Relaxed structures: Pnma Ca2SiO4(010) on P4/ncc Sr3SiO5(110)

2 cells of Ca2SiO4(010) on 1 of Sr3SiO5(110), with [001] along [1-10]; the film is strained by −3.5% and −3.8% in the plane and +3.5% along its normal. The learned potential PET-MAD placed the film on the substrate, for up to three pairs of terminations. DFT then relaxed up to 6 Å on each side of the interface, with the rest of the substrate held and the rest of the film rigid, and the same atoms of each slab alone.

The interface (48 Ca, 176 O, 40 Si and 48 Sr atoms), relaxed in r2SCAN+rVV10:
312
Lattice="9.7616 0 0 0 10.7872 0 0 0 56" pbc="T T F"
Sr 5.077 8.151 7.211
O 7.12 8.698 7.602
O 7.098 2.834 7.743
Sr 7.771 0.193 7.892
Sr 7.636 5.139 8.048
Sr 4.956 2.614 8.382
O 5.276 6.203 8.617
O 4.321 9.67 8.811
O 0.051 0.911 8.917
O 0.006 4.439 8.951
O 6.069 0.807 9.592
O 3.73 4.256 9.787
Si 4.945 5.325 9.981
Si 4.733 10.724 10
Sr 1.747 2.79 10.139
Sr 6.831 8.172 10.127
Sr 8.052 2.581 10.187
O 8.455 6.396 10.187
Si 0.106 0.001 10.263
O 3.62 1.11 10.279
O 6.244 4.34 10.264
Si 9.751 5.402 10.258
Sr 2.94 8.051 10.282
O 1.29 9.719 10.446
O 8.436 10.006 10.453
O 1.313 6.277 10.571
O 4.702 6.388 11.197
O 5.005 9.794 11.322
O 0.271 1.13 11.45
O 9.517 4.33 11.487
Sr 4.853 2.706 11.938
Sr 9.745 8.091 11.917
Sr 2.423 0.048 12.538
O 7.274 2.366 12.542
Sr 7.34 5.355 12.515
O 2.456 3 12.561
Sr 2.447 5.46 12.646
O 7.282 7.873 12.593
O 2.506 8.277 12.647
Sr 7.285 10.704 12.628
Sr 0 2.697 13.211
Sr 4.881 8.09 13.211
O 4.632 0.995 13.748
O 5.129 4.399 13.748
O 0.248 6.388 13.748
O 9.513 9.792 13.748
O 1.274 0.995 14.773
O 8.488 4.399 14.773
O 3.607 6.388 14.773
O 6.154 9.792 14.773
Si 0 0 15.021
Si 4.881 0 15.021
Sr 3.071 2.697 15.021
Sr 6.69 2.697 15.021
Si 0 5.394 15.021
Si 4.881 5.394 15.021
Sr 1.81 8.09 15.021
Sr 7.952 8.09 15.021
O 8.488 0.995 15.27
O 1.274 4.399 15.27
O 6.154 6.388 15.27
O 3.607 9.792 15.27
O 5.129 0.995 16.295
O 4.632 4.399 16.295
O 9.513 6.388 16.295
O 0.248 9.792 16.295
Sr 0 2.697 16.831
Sr 4.881 8.09 16.831
Sr 7.321 0.075 17.462
O 2.44 2.415 17.462
O 7.321 2.979 17.462
Sr 2.44 5.318 17.462
Sr 7.321 5.469 17.462
O 2.44 7.809 17.462
O 7.321 8.372 17.462
Sr 2.44 10.712 17.462
Sr 4.881 2.697 18.092
Sr 0 8.09 18.092
O 9.513 0.995 18.628
O 0.248 4.399 18.628
O 5.129 6.388 18.628
O 4.632 9.792 18.628
O 6.154 0.995 19.654
O 3.607 4.399 19.654
O 8.488 6.388 19.654
O 1.274 9.792 19.654
Si 0 0 19.902
Si 4.881 0 19.902
Sr 1.81 2.697 19.902
Sr 7.952 2.697 19.902
Si 0 5.394 19.902
Si 4.881 5.394 19.902
Sr 3.071 8.09 19.902
Sr 6.69 8.09 19.902
O 3.607 0.995 20.15
O 6.154 4.399 20.15
O 1.274 6.388 20.15
O 8.488 9.792 20.15
O 0.248 0.995 21.175
O 9.513 4.399 21.175
O 4.632 6.388 21.175
O 5.129 9.792 21.175
Sr 4.906 2.707 21.674
Sr 0.018 8.177 21.759
O 2.489 3.001 22.297
Sr 7.363 5.368 22.314
Sr 2.371 5.494 22.292
Sr 7.278 10.671 22.287
Sr 2.486 0.06 22.412
O 7.364 2.339 22.391
O 7.323 7.865 22.373
O 2.377 8.36 22.384
Sr 0.02 2.723 22.942
Sr 4.839 8.085 23.079
O 0.092 6.419 23.431
O 4.663 1.084 23.504
O 5.336 4.373 23.456
O 9.311 9.989 23.72
O 3.569 6.174 24.345
O 1.228 1.146 24.489
O 8.42 4.392 24.53
O 6.222 9.947 24.483
Sr 3.059 2.802 24.619
Si 4.866 0.015 24.75
Sr 6.7 2.607 24.699
Si 4.929 5.348 24.705
Si 9.689 5.413 24.709
Sr 7.88 8.078 24.716
O 1.194 4.38 24.809
O 3.595 9.78 24.801
Sr 1.929 7.95 24.928
Si 0.058 0.119 24.977
O 6.016 6.524 25.057
O 8.661 1.095 25.707
O 4.747 4.297 25.96
O 9.596 6.44 25.973
O 4.869 1.002 26.058
O 0.519 9.882 26.166
Sr 0.233 3.029 26.617
Sr 2.906 10.285 27.285
Sr 4.896 6.623 27.453
O 2.862 7.793 27.467
O 2.159 2.198 27.641
Ca 4.278 2.549 27.561
Ca 8.754 10.701 27.766
Sr 0.937 6.633 28.085
O 5.092 9.381 28.544
O 9.45 4.181 28.663
O 4.561 4.243 28.846
O 0.253 9.166 28.906
O 5.073 1.154 29.519
O 0.083 0.934 29.607
O 7.319 10.446 29.636
Si 5.678 10.4 29.657
Ca 1.35 2.924 29.803
O 2.304 5.176 29.924
O 7.208 4.911 30.043
Si 8.808 4.883 29.993
O 4.618 6.553 29.972
Ca 3.523 8.434 30.037
Si 0.782 10.276 29.994
O 2.381 10.408 29.964
Si 3.909 5.084 30.052
O 9.319 6.452 30.072
Ca 6.008 3.098 30.25
Ca 8.336 8.431 30.302
O 5.144 9.835 31.134
O 9.499 4.129 31.285
O 4.487 4.37 31.422
O 0.104 9.803 31.415
Ca 3.627 0.726 31.524
Ca 8.458 0.822 31.512
Ca 6.064 6.08 31.647
Ca 1.131 5.977 31.687
O 2.136 2.459 32.062
O 6.993 2.491 32.139
O 2.585 7.854 32.107
O 7.424 7.873 32.187
O 2.242 0.224 33.371
O 7.103 0.224 33.37
O 4.783 1.597 33.391
O 9.677 1.6 33.385
Si 1.53 1.709 33.389
Si 6.391 1.699 33.436
Ca 8.604 3.696 33.439
O 2.539 5.609 33.447
O 7.442 5.597 33.433
O 4.824 7.036 33.411
O 9.706 7.026 33.41
Si 3.211 7.111 33.424
Ca 5.88 9.143 33.398
Ca 3.683 3.708 33.478
Si 8.099 7.1 33.46
Ca 1.036 9.133 33.451
O 2.111 2.461 34.748
O 6.992 2.461 34.748
O 2.599 7.856 34.747
O 7.479 7.856 34.747
Ca 3.575 0.661 35.164
Ca 8.456 0.661 35.164
Ca 1.134 6.057 35.163
Ca 6.015 6.057 35.163
O 4.551 4.256 35.58
O 9.432 4.256 35.58
O 0.16 9.648 35.582
O 5.04 9.648 35.582
O 0.107 1.095 36.908
O 4.987 1.095 36.908
Ca 1.249 3.006 36.908
Ca 6.129 3.006 36.908
Si 3.935 4.987 36.909
Si 8.816 4.987 36.909
O 2.324 5.088 36.907
O 7.205 5.088 36.907
O 4.604 6.489 36.908
O 9.485 6.489 36.908
Ca 3.463 8.399 36.908
Ca 8.344 8.399 36.908
Si 0.775 10.38 36.91
Si 5.656 10.38 36.91
O 2.386 10.477 36.909
O 7.267 10.477 36.909
O 4.55 4.257 38.239
O 9.431 4.257 38.239
O 0.159 9.652 38.24
O 5.04 9.652 38.24
Ca 3.575 0.663 38.653
Ca 8.456 0.663 38.653
Ca 1.134 6.056 38.653
Ca 6.015 6.056 38.653
O 2.108 2.462 39.068
O 6.989 2.462 39.068
O 2.599 7.856 39.067
O 7.48 7.856 39.067
O 2.164 0.228 40.398
O 7.045 0.228 40.398
O 4.765 1.63 40.4
O 9.646 1.63 40.4
Si 1.494 1.73 40.398
Si 6.375 1.73 40.398
Ca 3.688 3.711 40.398
Ca 8.569 3.711 40.398
O 2.548 5.623 40.397
O 7.429 5.623 40.397
O 4.826 7.029 40.397
O 9.706 7.029 40.397
Si 3.215 7.126 40.397
Si 8.096 7.126 40.397
Ca 1.018 9.107 40.397
Ca 5.899 9.107 40.397
O 2.111 2.461 41.727
O 6.992 2.461 41.727
O 2.599 7.856 41.726
O 7.479 7.856 41.726
Ca 3.575 0.661 42.143
Ca 8.456 0.661 42.143
Ca 1.134 6.057 42.141
Ca 6.015 6.057 42.141
O 4.551 4.256 42.559
O 9.432 4.256 42.559
O 0.16 9.648 42.561
O 5.04 9.648 42.561
O 4.599 6.54 43.843
O 9.48 6.54 43.843
Ca 3.463 8.437 43.836
Ca 8.344 8.437 43.836
Ca 1.232 2.953 43.892
Ca 6.113 2.953 43.892
Si 3.955 5.025 43.86
Si 8.835 5.025 43.86
O 2.345 5.118 43.899
O 7.226 5.118 43.899
Si 0.755 10.38 43.912
Si 5.636 10.38 43.912
O 2.364 10.472 43.872
O 7.245 10.472 43.872
O 0.032 1.058 43.955
O 4.912 1.058 43.955
O 4.645 4.331 45.161
O 9.526 4.331 45.161
O 0.229 9.555 45.231
O 5.11 9.555 45.231
Ca 1.16 6.205 45.553
Ca 6.041 6.205 45.553
Ca 3.451 0.45 45.809
Ca 8.332 0.45 45.809
O 2.068 2.304 45.925
O 6.949 2.304 45.925
O 2.74 7.993 46.145
O 7.621 7.993 46.145
Ca 3.592 3.55 46.969
Ca 8.473 3.55 46.969
O 2.727 5.588 47.144
O 7.607 5.588 47.144
O 4.625 1.645 47.198
O 9.506 1.645 47.198
Si 1.317 1.865 47.361
Si 6.198 1.865 47.361
Si 3.309 7.102 47.401
Si 8.19 7.102 47.401
Ca 1.177 9.153 47.432
Ca 6.058 9.153 47.432
O 0.049 6.988 47.487
O 4.93 6.988 47.487
O 1.984 0.407 47.682
O 6.865 0.407 47.682
O 1.534 3.246 48.289
O 6.415 3.246 48.289
Ca 1.327 5.542 48.792
Ca 6.208 5.542 48.792
O 2.562 7.565 48.758
O 7.443 7.565 48.758

The strained slab of Pnma Ca2SiO4(010) alone (48 Ca, 96 O and 24 Si atoms), relaxed in r2SCAN+rVV10:
168
Lattice="9.7616 0 0 0 10.7872 0 0 0 33.6" pbc="T T F"
Ca 3.762 1.184 6.658
Ca 8.64 1.179 6.657
O 0.105 9.947 6.691
O 4.985 9.949 6.692
O 3.978 3.477 7.173
O 8.848 3.475 7.177
O 4.419 6.316 7.771
O 9.306 6.314 7.767
Ca 3.603 8.358 8.014
Ca 8.485 8.354 8.014
Si 0.856 10.406 8.049
Si 5.737 10.407 8.05
O 2.477 10.529 7.958
O 7.358 10.525 7.958
Si 3.756 4.855 8.103
Si 8.635 4.858 8.102
O 0.263 1.129 8.313
O 5.149 1.131 8.313
O 2.183 5.072 8.272
O 7.063 5.085 8.269
Ca 1.141 3.172 8.482
Ca 6.032 3.176 8.477
O 0.294 9.502 9.3
O 5.173 9.504 9.301
O 4.514 4.425 9.538
O 9.39 4.429 9.539
Ca 1.004 6.288 9.64
Ca 5.881 6.29 9.641
Ca 3.587 0.51 9.9
Ca 8.466 0.506 9.9
O 2.67 7.961 10.224
O 7.551 7.962 10.224
O 2.194 2.385 10.291
O 7.076 2.384 10.29
O 2.462 5.662 11.496
O 7.342 5.662 11.496
Si 3.19 7.126 11.544
Si 8.07 7.126 11.543
O 2.155 0.178 11.613
O 7.035 0.178 11.613
O 4.774 1.598 11.551
O 9.655 1.597 11.551
Si 1.504 1.692 11.594
Si 6.385 1.692 11.594
Ca 3.662 3.767 11.566
Ca 8.541 3.767 11.567
O 4.8 7.032 11.585
O 9.681 7.031 11.584
Ca 1.017 9.07 11.624
Ca 5.897 9.07 11.625
O 2.103 2.465 12.895
O 6.983 2.465 12.895
O 2.59 7.86 12.894
O 7.471 7.86 12.894
Ca 3.567 0.665 13.312
Ca 8.448 0.665 13.312
Ca 1.126 6.061 13.31
Ca 6.007 6.061 13.31
O 4.543 4.26 13.727
O 9.424 4.26 13.727
O 0.151 9.652 13.729
O 5.032 9.652 13.729
O 0.099 1.099 15.056
O 4.979 1.099 15.056
Ca 1.24 3.01 15.055
Ca 6.121 3.01 15.055
Si 3.927 4.991 15.056
Si 8.807 4.991 15.056
O 2.316 5.092 15.054
O 7.197 5.092 15.054
O 4.596 6.493 15.056
O 9.476 6.493 15.056
Ca 3.455 8.402 15.056
Ca 8.336 8.402 15.056
Si 0.767 10.384 15.057
Si 5.648 10.384 15.057
O 2.378 10.481 15.056
O 7.259 10.481 15.056
O 4.542 4.261 16.386
O 9.422 4.261 16.386
O 0.151 9.655 16.388
O 5.032 9.655 16.388
Ca 3.567 0.667 16.801
Ca 8.448 0.667 16.801
Ca 1.126 6.059 16.801
Ca 6.007 6.059 16.801
O 2.1 2.466 17.215
O 6.981 2.466 17.215
O 2.591 7.86 17.214
O 7.472 7.86 17.214
O 2.155 0.232 18.545
O 7.036 0.232 18.545
O 4.757 1.633 18.547
O 9.637 1.633 18.547
Si 1.486 1.734 18.545
Si 6.367 1.734 18.545
Ca 3.68 3.715 18.546
Ca 8.561 3.715 18.546
O 2.54 5.627 18.544
O 7.421 5.627 18.544
O 4.817 7.033 18.544
O 9.698 7.033 18.544
Si 3.207 7.13 18.544
Si 8.088 7.13 18.544
Ca 1.01 9.111 18.545
Ca 5.891 9.111 18.545
O 2.103 2.465 19.874
O 6.983 2.465 19.874
O 2.59 7.86 19.873
O 7.471 7.86 19.873
Ca 3.567 0.665 20.29
Ca 8.448 0.665 20.29
Ca 1.126 6.061 20.289
Ca 6.007 6.061 20.289
O 4.543 4.26 20.706
O 9.424 4.26 20.706
O 0.151 9.652 20.708
O 5.032 9.652 20.708
Ca 1.224 2.957 22.039
Ca 6.105 2.957 22.039
Si 3.946 5.029 22.007
Si 8.827 5.029 22.007
O 2.337 5.122 22.046
O 7.218 5.122 22.046
O 4.591 6.543 21.99
O 9.472 6.543 21.99
Ca 3.455 8.441 21.983
Ca 8.336 8.441 21.983
O 2.356 10.475 22.019
O 7.237 10.475 22.019
O 0.023 1.062 22.102
O 4.904 1.062 22.102
Si 0.747 10.384 22.06
Si 5.627 10.384 22.06
O 4.637 4.335 23.308
O 9.518 4.335 23.308
O 0.221 9.558 23.379
O 5.101 9.558 23.379
Ca 1.152 6.209 23.701
Ca 6.033 6.209 23.701
Ca 3.442 0.454 23.956
Ca 8.323 0.454 23.956
O 2.06 2.308 24.072
O 6.941 2.308 24.072
O 2.732 7.997 24.292
O 7.613 7.997 24.292
Ca 3.584 3.554 25.116
Ca 8.465 3.554 25.116
O 4.617 1.649 25.345
O 9.498 1.649 25.345
O 2.718 5.591 25.291
O 7.599 5.591 25.291
Si 1.309 1.869 25.508
Si 6.19 1.869 25.508
Si 3.301 7.105 25.548
Si 8.182 7.105 25.548
O 0.041 6.992 25.634
O 4.922 6.992 25.634
Ca 1.169 9.157 25.58
Ca 6.05 9.157 25.58
O 1.976 0.411 25.829
O 6.857 0.411 25.829
O 1.526 3.25 26.436
O 6.406 3.25 26.436
Ca 1.319 5.546 26.939
Ca 6.2 5.546 26.939
O 2.554 7.569 26.905
O 7.435 7.569 26.905
